Relaxed surfaces of CsOK (P213)

Miller indices refer to the conventional cell with roughly a = 6.8 Å. A slab's termination, or an adsorbate's site, needn't be the most stable one. Unless it was free, the lattice is the bulk crystal's, which may come from another functional.

A (110) slab (12 Cs, 12 K and 12 O atoms), relaxed in r2SCAN+rVV10 with the first 12 atoms held:
36
Lattice="6.7887 0 0 0 9.6006 0 0 0 29.5922" pbc="T T F"
Cs 5.52 2.4 12.99
K 2.181 1.716 13.596
O 6.522 5.177 13.596
Cs 4.663 7.806 13.596
O 0.266 0 13.972
K 1.213 7.2 14.28
K 4.608 4.8 15.312
O 3.661 2.4 15.62
K 5.575 0.684 15.996
Cs 1.269 4.195 15.996
O 3.128 6.824 15.996
Cs 2.125 0 16.602
Cs 5.684 7.565 8.287
Cs 5.169 2.865 8.651
K 2.252 6.257 8.666
O 6.519 0.447 9.155
K 1.566 2.318 9.278
O 0.412 4.745 9.345
O 3.772 7.193 10.452
K 4.487 0.075 10.629
O 3.235 2.209 11.231
K 5.505 5.378 11.165
Cs 1.205 8.908 11.201
Cs 2.103 4.795 11.787
Cs 5.498 7.206 17.805
O 6.63 0.191 18.361
Cs 4.6 3.093 18.391
K 2.11 6.622 18.428
K 1.093 2.325 18.963
O 0.378 4.808 19.14
O 3.806 7.256 20.248
K 4.961 0.083 20.314
O 3.125 1.953 20.437
K 5.647 5.744 20.926
Cs 1.775 9.135 20.941
Cs 2.289 4.436 21.305

A (221) slab (20 Cs, 20 K and 20 O atoms), relaxed in r2SCAN+rVV10 with the first 22 atoms held:
60
Lattice="9.6006 0 0 4.8003 14.4009 0 0 0 28.2841" pbc="T T F"
K 12.685 13.257 12.174
O 12.001 7.577 12.312
K 9.601 8.572 12.338
O 7.577 6.949 12.49
K 7.2 12.116 12.497
Cs 7.2 2.206 12.716
Cs 4.8 5.802 12.726
Cs 1.794 1.196 13.001
K 4.116 9.257 13.305
O 4.424 2.949 13.621
Cs 10.206 11.597 14.133
O 9.601 3.326 14.153
K 7.885 5.257 14.437
K 4.8 0.572 14.6
O 12.001 13.977 14.575
K 2.4 4.116 14.759
O 7.577 13.35 14.753
Cs 7.2 8.606 14.979
Cs 4.8 12.203 14.989
Cs 11.395 7.597 15.264
K 8.916 1.256 15.568
O 4.424 9.35 15.884
Cs 6.567 2.838 8.471
Cs 2.058 3.15 8.589
Cs 5.641 12.767 9.399
O 9.106 3.908 9.505
Cs 9.473 13.427 9.749
O 4.694 4.644 9.919
K 3.034 6.486 9.973
K 9.207 1.489 10.093
O 2.109 0.586 10.202
K 7.215 5.589 10.21
O 6.809 0.606 10.422
Cs 11.87 10.187 10.465
Cs 6.797 9.237 10.735
K 4.324 2.343 11.085
O 9.255 10.91 11.395
O 4.796 11.254 11.696
Cs 10.15 5.007 11.916
Cs 5.394 3.729 16.357
O 7.281 6.193 16.74
O 9.599 9.797 16.77
K 7.844 11.726 16.771
O 2.849 5.347 16.956
K 12.065 10.541 16.951
Cs 2.306 0.765 17.188
Cs 9.544 4.237 17.171
K 4.815 7.106 17.155
Cs 11.325 14.157 17.508
K 8.875 7.69 17.939
O 8.799 1.624 18.115
O 4.605 1.977 18.753
K 3.072 3.965 19.019
Cs 5.273 10.672 19.037
O 12.468 12.018 19.024
O 7.104 12.91 18.96
K 6.947 2.723 19.385
Cs 9.981 11.032 19.515
K 14.238 13.949 19.497
K 3.816 0.074 20.201

A (111) slab (12 Cs, 12 K and 12 O atoms), relaxed in r2SCAN+rVV10 with the first 12 atoms held:
36
Lattice="9.6006 0 0 4.8003 8.3144 0 0 0 26.7053" pbc="T T F"
Cs 10.206 2.422 12.109
Cs 6.595 6.579 12.109
Cs 12.001 7.628 12.109
Cs 4.8 2.771 13.099
O 7.577 3.94 13.183
O 12.001 4.592 13.183
O 9.224 8.097 13.183
K 9.601 5.543 13.478
O 0 0 13.798
K 2.4 0.595 14.596
K 7.885 1.781 14.596
K 4.116 5.938 14.596
Cs 6.866 1.175 8.163
Cs 2.385 1.781 8.163
Cs 5.15 5.358 8.163
Cs 9.601 5.543 8.587
O 9.406 2.582 9.314
O 12.262 6.854 9.314
O 7.134 7.192 9.314
K 0 0 9.702
O 4.8 2.771 9.737
K 4.241 0.266 10.61
K 7.25 3.539 10.61
K 2.911 4.509 10.61
Cs 11.442 3.744 16.05
Cs 7.122 4.847 16.05
Cs 10.238 8.037 16.05
Cs 0 0 16.973
O 2.921 0.971 17.086
O 7.3 2.044 17.086
O 4.18 5.299 17.086
K 4.8 2.771 17.749
O 9.601 5.543 17.77
K 8.847 3.269 18.622
K 11.947 6.027 18.622
K 8.008 7.332 18.622

A (100) slab (8 Cs, 8 K and 8 O atoms), relaxed in r2SCAN+rVV10 with the first 8 atoms held:
24
Lattice="6.7887 0 0 0 6.7887 0 0 0 29.1007" pbc="T T F"
O 6.522 3.661 12.587
O 3.128 6.522 13.119
Cs 5.52 1.269 14.122
K 4.608 4.608 14.066
K 2.181 1.213 15.034
Cs 1.269 4.663 14.979
O 3.661 3.128 15.981
O 0.266 0.266 16.514
Cs 0.956 5.311 8.213
K 2.461 1.938 8.407
O 2.976 4.024 9.593
O 0.679 0.703 9.682
K 5.768 2.542 10.4
Cs 4.619 5.867 10.799
K 1.301 5.643 11.551
Cs 2.177 2.339 11.817
Cs 4.611 5.734 17.284
K 5.488 2.249 17.55
Cs 2.17 2.472 18.302
K 1.02 5.937 18.701
O 6.11 4.098 19.418
O 3.813 0.63 19.507
K 4.328 5.332 20.693
Cs 5.833 1.917 20.888

A (201) slab (16 Cs, 16 K and 16 O atoms), relaxed in r2SCAN+rVV10 with the first 20 atoms held:
48
Lattice="6.7887 0 0 0 15.1799 0 0 0 28.0911" pbc="T T F"
K 4.608 8.133 11.878
O 3.128 10.269 11.888
O 0.266 3.155 12.126
Cs 4.663 1.334 12.336
Cs 1.269 7.774 12.719
O 3.661 5.953 12.929
K 1.213 0.975 13.177
O 6.522 14.019 13.167
Cs 5.52 11.193 13.471
K 5.575 4.444 13.829
K 2.181 10.736 14.262
Cs 2.125 3.987 14.62
O 3.128 1.161 14.924
K 4.608 14.205 14.914
O 0.266 9.227 15.162
Cs 4.663 7.406 15.372
Cs 1.269 13.846 15.755
O 3.661 12.025 15.965
O 6.522 4.911 16.203
K 1.213 7.047 16.213
Cs 1.52 6.313 8.125
K 1.964 13.61 8.382
K 4.046 2.043 8.5
O 2.637 4.035 8.996
Cs 5.196 10.198 9.187
O 0.336 12.07 9.496
Cs 0.94 1.894 9.747
O 3.299 0.053 9.883
K 1.583 9.858 9.962
O 6.694 7.721 10.139
Cs 5.265 5.124 10.404
K 5.445 13.636 10.662
K 1.964 4.844 11.301
Cs 2.041 13.034 11.714
Cs 5.436 2.146 16.377
K 5.358 10.336 16.79
K 2.051 1.544 17.429
Cs 1.871 10.055 17.687
O 3.3 7.459 17.952
K 4.977 5.322 18.129
O 6.694 15.127 18.208
Cs 4.334 13.286 18.344
O 3.73 3.11 18.595
Cs 1.802 4.982 18.904
O 6.032 11.145 19.095
K 0.652 13.137 19.591
K 5.358 1.57 19.709
Cs 4.915 8.867 19.967

A (311) slab (20 Cs, 20 K and 20 O atoms), relaxed in r2SCAN+rVV10 with the first 24 atoms held:
60
Lattice="9.6006 0 0 4.8003 15.9208 0 0 0 26.6143" pbc="T T F"
Cs 9.601 1.082 11.468
K 12.001 14.372 11.7
O 2.777 2.058 12.117
O 9.224 10.018 12.117
K 4.116 7.443 12.284
K 7.885 15.404 12.284
O 7.2 2.625 12.438
Cs 1.794 4.883 12.482
Cs 5.406 12.844 12.482
O 4.8 9.904 12.759
Cs 7.2 5.796 12.999
K 4.8 3.307 13.163
Cs 9.601 12.661 13.515
K 7.2 10.03 13.747
O 4.424 5.676 14.164
O 12.377 13.636 14.164
K 8.916 3.101 14.331
K 12.685 11.061 14.331
Cs 6.595 0.541 14.529
Cs 10.206 8.501 14.529
O 7.2 14.204 14.485
O 9.601 5.562 14.806
Cs 2.4 1.454 15.045
K 4.8 14.886 15.21
K 9.074 1.221 7.861
Cs 10.916 14.527 8.155
Cs 10.125 5.815 8.389
K 4.385 12.801 8.745
Cs 4.821 6.497 8.857
Cs 7.174 14.866 8.995
O 9.868 3.134 9.167
O 13.209 15.137 9.319
K 2.598 3.031 9.785
O 6.533 12.522 9.762
O 7.108 6.555 10.198
K 7.776 4.034 10.264
O 2.291 7.048 10.337
K 8.913 11.972 10.296
Cs 6.456 9.624 10.476
Cs 5.618 1.333 10.566
O 9.69 14.487 10.551
Cs 11.925 9.858 10.908
K 9.326 7.689 11.08
Cs 4.782 8.346 15.778
K 2.38 5.745 15.856
O 7.74 9.042 16.037
O 9.067 1.316 16.148
K 7.905 6.617 16.357
O 12.04 9.705 16.377
K 8.93 14.592 16.408
Cs 5.21 3.909 16.667
Cs 6.928 11.72 16.772
O 5.121 1.078 16.881
O 2.645 3.58 17.23
O 9.417 12.296 17.282
Cs 11.993 12.422 17.252
Cs 9.706 3.664 17.58
K 9.758 9.812 17.601
K 7.366 0.675 17.859
K 3.297 1.578 18.468

A (201) slab (16 Cs, 16 K and 16 O atoms), relaxed in r2SCAN+rVV10 with the first 20 atoms held:
48
Lattice="6.7887 0 0 0 15.1799 0 0 0 29.3276" pbc="T T F"
O 6.522 1.875 12.268
K 1.213 4.011 12.277
Cs 5.52 14.229 12.571
K 5.575 7.48 12.929
K 2.181 13.772 13.362
Cs 2.125 7.023 13.72
K 4.608 2.061 14.015
O 3.128 4.197 14.024
O 0.266 12.263 14.262
Cs 4.663 10.442 14.472
Cs 1.269 1.702 14.855
O 3.661 15.061 15.066
O 6.522 7.947 15.304
K 1.213 10.083 15.313
Cs 5.52 5.121 15.607
K 5.575 13.552 15.965
K 2.181 4.664 16.398
Cs 2.125 13.094 16.756
K 4.608 8.133 17.051
O 3.128 10.269 17.06
Cs 4.723 12.98 8.496
K 1.239 12.164 9.1
O 6.67 14.37 9.407
Cs 5.163 7.91 9.463
O 6.745 10.017 9.756
K 5.804 1.419 9.933
Cs 2.128 0.238 10.337
K 1.63 7.909 10.26
O 3.128 12.962 10.923
K 4.754 10.888 11.125
O 0.072 6.106 11.296
Cs 4.69 4.471 11.448
O 3.559 8.716 11.9
Cs 1.431 10.75 12.026
Cs 4.825 1.394 17.302
O 0.165 3.428 17.428
Cs 1.295 7.673 17.88
O 3.466 6.038 18.032
K 1.36 1.256 18.203
O 6.522 14.362 18.404
Cs 5.522 11.906 18.991
K 5.024 4.235 19.068
K 2.41 10.724 19.394
O 3.351 2.127 19.571
Cs 1.768 4.234 19.865
O 3.276 12.954 19.92
K 4.633 15.16 20.228
Cs 1.328 14.344 20.831

A (201) slab (24 Cs, 24 K and 24 O atoms), relaxed in r2SCAN+rVV10 with the first 20 atoms held:
72
Lattice="6.7887 0 0 0 15.1799 0 0 0 35.3996" pbc="T T F"
O 6.522 7.947 15.304
K 1.213 10.083 15.313
Cs 5.52 5.121 15.607
K 5.575 13.552 15.965
K 2.181 4.664 16.398
Cs 2.125 13.094 16.756
K 4.608 8.133 17.051
O 3.128 10.269 17.06
O 0.266 3.155 17.298
Cs 4.663 1.334 17.508
Cs 1.269 7.774 17.891
O 3.661 5.953 18.102
K 1.213 0.975 18.349
O 6.522 14.019 18.34
Cs 5.52 11.193 18.643
K 5.575 4.444 19.001
K 2.181 10.736 19.434
Cs 2.125 3.987 19.792
O 3.128 1.161 20.096
K 4.608 14.205 20.087
Cs 5.119 12.519 8.479
K 1.578 12.059 9.071
O 0.138 14.203 9.339
Cs 5.208 7.894 9.491
K 6.05 1.318 9.582
O 6.763 10.113 9.696
Cs 2.425 0.089 10.249
K 1.669 7.916 10.195
O 3.309 12.855 10.959
O 0.161 6.156 11.317
K 4.863 10.811 11.302
Cs 4.802 4.372 11.401
O 3.562 8.679 11.827
O 6.392 1.977 11.948
K 1.338 3.912 11.991
Cs 1.475 10.691 12.03
Cs 5.845 14.12 12.191
K 5.527 7.47 12.961
K 2.385 13.625 13.402
Cs 2.075 6.885 13.607
K 4.607 1.93 13.873
O 3.147 4.102 13.958
O 0.303 12.27 14.329
Cs 4.707 10.397 14.635
Cs 1.277 1.755 14.76
O 3.551 15.089 15.159
O 0.157 9.199 20.24
Cs 4.672 7.353 20.64
Cs 1.313 13.891 20.764
O 3.697 12.018 21.071
O 6.541 5.006 21.441
K 1.212 7.178 21.527
Cs 5.469 2.223 21.793
K 5.78 10.663 21.997
K 2.133 1.638 22.438
Cs 2.451 10.168 23.208
K 4.732 5.196 23.408
Cs 4.869 13.597 23.37
O 2.997 7.131 23.452
O 0.168 0.429 23.573
Cs 1.407 4.736 23.999
O 3.555 2.952 24.082
K 1.469 13.477 24.098
O 6.703 11.433 24.44
K 5.064 1.192 25.205
Cs 5.82 9.019 25.151
O 3.369 14.175 25.704
K 2.655 7.79 25.818
Cs 1.814 1.214 25.908
O 3.532 10.085 26.061
K 4.972 12.229 26.329
Cs 1.724 11.768 26.92

A (210) slab (16 Cs, 16 K and 16 O atoms), relaxed in r2SCAN+rVV10 with the first 21 atoms held:
48
Lattice="6.7887 0 0 0 15.1799 0 0 0 29.7385" pbc="T T F"
O 3.128 14.823 12.441
O 6.522 7.947 12.679
K 5.575 2.926 13.535
Cs 4.663 10.442 13.51
O 3.661 4.673 13.72
Cs 2.125 2.085 13.893
K 1.213 9.651 13.968
K 4.608 7.047 14.187
Cs 5.52 14.612 14.262
O 0.266 12.025 14.435
Cs 1.269 6.256 14.645
K 2.181 13.772 14.62
O 3.128 8.751 15.477
O 6.522 1.875 15.715
Cs 4.663 4.37 16.546
K 5.575 12.034 16.571
O 3.661 13.781 16.756
Cs 2.125 11.193 16.929
K 1.213 3.579 17.004
K 4.608 0.975 17.223
Cs 5.52 8.541 17.298
Cs 6.084 12.474 8.055
K 2.714 11.2 8.604
O 0.529 10.379 9.16
O 6.357 14.355 9.929
Cs 4.962 1.34 10.331
K 5.522 9.205 10.434
Cs 1.95 8.521 10.585
K 1.439 0.695 10.779
O 3.56 10.719 10.873
Cs 5.753 5.54 11.298
K 4.551 13.104 11.275
K 2.382 4.561 11.544
O 0.39 3.133 11.571
Cs 1.14 12.351 11.604
O 0.302 5.921 17.534
K 2.236 7.617 17.631
Cs 1.43 0.314 17.806
O 3.08 2.674 18.362
O 6.402 10.952 18.782
K 5.787 5.811 19.643
O 3.834 7.296 19.623
Cs 4.447 13.033 19.569
Cs 2.423 4.707 19.994
K 0.945 12.283 20.371
K 4.976 9.578 20.457
O 2.988 11.063 20.536
Cs 1.73 8.813 20.774
